Relaxed surfaces of Si2N2O (Cmc21)

Miller indices refer to the conventional cell with roughly a = 8.9 Å, b = 5.5 Å, c = 4.9 Å. A slab's termination, or an adsorbate's site, needn't be the most stable one. Unless it was free, the lattice is the bulk crystal's, which may come from another functional.

A (110) slab (12 N, 6 O and 12 Si atoms), relaxed in PBEsol:
30
Lattice="4.8657 0 0 0 5.2447 0 0 0 26.3191" pbc="T T F"
N 0.632 3.481 6.904
Si 3.993 3.849 7.34
O 3.396 0.091 7.444
N 3.031 2.672 8.059
Si 1.329 2.908 8.312
Si 3.792 1.22 8.6
N 0.613 1.405 8.887
O 1.146 3.997 9.555
Si 1.363 0.305 10.01
N 3.049 0.712 10.073
N 0.614 0.494 11.56
Si 3.8 0.878 11.627
O 3.534 2.399 12.154
N 3.044 5.011 12.722
Si 1.364 0.002 13.043
Si 3.797 3.555 13.276
N 0.612 3.791 13.597
O 1.102 1.159 14.165
Si 1.367 2.679 14.692
N 3.047 3.063 14.759
N 0.616 2.846 16.246
Si 3.796 3.253 16.309
O 3.579 4.805 16.764
N 3.046 2.153 17.432
Si 1.359 2.338 17.719
Si 3.762 0.65 18.007
N 0.598 0.885 18.26
O 0.964 3.467 18.875
Si 1.561 4.954 18.979
N 3.064 0.076 19.415

A (010) slab (16 N, 8 O and 16 Si atoms), relaxed in PBEsol:
40
Lattice="4.8657 0 0 0 8.9202 0 0 0 23.3886" pbc="T T F"
N 3.055 1.916 6.837
N 3.055 7.005 6.837
O 0.958 0 6.868
Si 1.563 1.469 7.236
Si 1.563 7.451 7.236
O 3.698 4.46 7.765
Si 3.765 2.849 8.039
Si 3.765 6.071 8.039
N 0.574 2.385 8.266
N 0.574 6.535 8.266
N 3.032 2.539 9.624
N 3.032 6.381 9.624
Si 1.35 2.881 9.763
Si 1.35 6.039 9.763
O 1.043 4.46 10.012
O 3.525 0 10.516
Si 3.778 1.585 10.854
Si 3.778 7.335 10.854
N 0.595 1.952 11.011
N 0.595 6.969 11.011
N 3.028 1.952 12.377
N 3.028 6.969 12.377
Si 1.345 1.585 12.534
Si 1.345 7.335 12.534
O 1.092 0 12.873
O 3.476 4.46 13.377
Si 3.783 2.881 13.625
Si 3.783 6.039 13.625
N 0.599 2.539 13.765
N 0.599 6.381 13.765
N 3.007 2.385 15.123
N 3.007 6.535 15.123
Si 1.332 2.849 15.35
Si 1.332 6.071 15.35
O 1.265 4.46 15.624
Si 3.996 1.469 16.152
Si 3.996 7.451 16.152
O 3.391 0 16.521
N 0.622 1.916 16.552
N 0.622 7.005 16.552

A (100) slab (12 N, 6 O and 12 Si atoms), relaxed in PBEsol:
30
Lattice="4.8657 0 0 0 5.5187 0 0 0 27.1003" pbc="T T F"
O 3.492 1.118 6.762
Si 3.757 0.843 8.238
N 0.58 0.652 8.841
Si 1.41 4.743 8.791
N 3.058 4.786 8.842
N 0.596 3.379 9.306
N 3.063 1.994 9.434
Si 1.392 1.884 9.735
Si 3.785 3.506 9.74
O 1.084 1.625 11.321
O 3.607 3.919 11.312
Si 1.376 1.93 12.899
Si 3.82 3.587 12.892
N 3.058 2.074 13.263
N 0.628 3.444 13.286
N 0.625 0.685 13.837
N 3.06 4.834 13.814
Si 3.809 0.829 14.201
Si 1.387 4.691 14.208
O 3.517 1.135 15.779
O 1.174 4.359 15.789
Si 3.825 0.875 17.365
Si 1.352 4.772 17.36
N 0.63 0.765 17.667
N 3.029 4.899 17.794
N 3.013 2.107 18.26
N 0.625 3.492 18.259
Si 3.843 3.535 18.309
Si 1.324 1.916 18.863
O 1.06 1.641 20.338

A (221) slab (20 N, 10 O and 20 Si atoms), relaxed in PBEsol with the first 20 atoms held:
50
Lattice="5.2447 0 0 2.3412 10.804 0 0 0 24.6781" pbc="T T F"
Si 4.029 3.678 10.467
Si 4.905 0.871 10.685
Si 6.709 8.78 11.087
Si 2.34 5.974 11.305
N 4.511 2.353 11.477
N 3.791 5.05 11.486
O 5.192 8.313 11.464
N 2.578 7.626 11.745
N 7.103 10.323 11.754
O 1.177 5.258 12.198
Si 4.029 8.06 12.58
Si 4.905 5.254 12.799
Si 4.368 2.359 13.201
Si 2.34 10.357 13.419
O 2.851 1.891 13.578
N 4.511 6.736 13.591
N 3.791 9.433 13.599
N 5.482 1.205 13.859
N 4.762 3.902 13.867
O 6.422 9.64 14.312
O 7.307 10.279 7.111
Si 1.217 0.006 7.384
O 2.916 7.404 7.409
N 1.765 1.513 7.51
Si 4.431 7.845 7.545
N 5.607 6.765 7.551
N 4.689 9.543 7.619
Si 6.228 10.06 8.376
Si 1.666 7.221 8.491
Si 2.316 1.597 9.107
Si 1.431 4.39 9.096
N 3.775 0.662 9.342
O 5.157 3.914 9.277
N 6.803 8.749 9.327
N 2.585 3.249 9.582
N 1.912 5.937 9.613
O 1.177 0.89 10.07
Si 1.713 1.564 14.786
Si 4.96 9.612 15.035
Si 4.09 6.902 15.28
O 2.469 7.2 15.272
Si 5.1 3.968 15.557
N 2.172 0.266 15.725
N 1.338 3.082 15.742
N 5.085 5.624 15.89
N 5.157 8.078 15.95
Si 6.435 6.674 16.209
O 3.877 3.325 16.469
Si 2.436 4.074 16.595
N 2.144 5.563 17.161
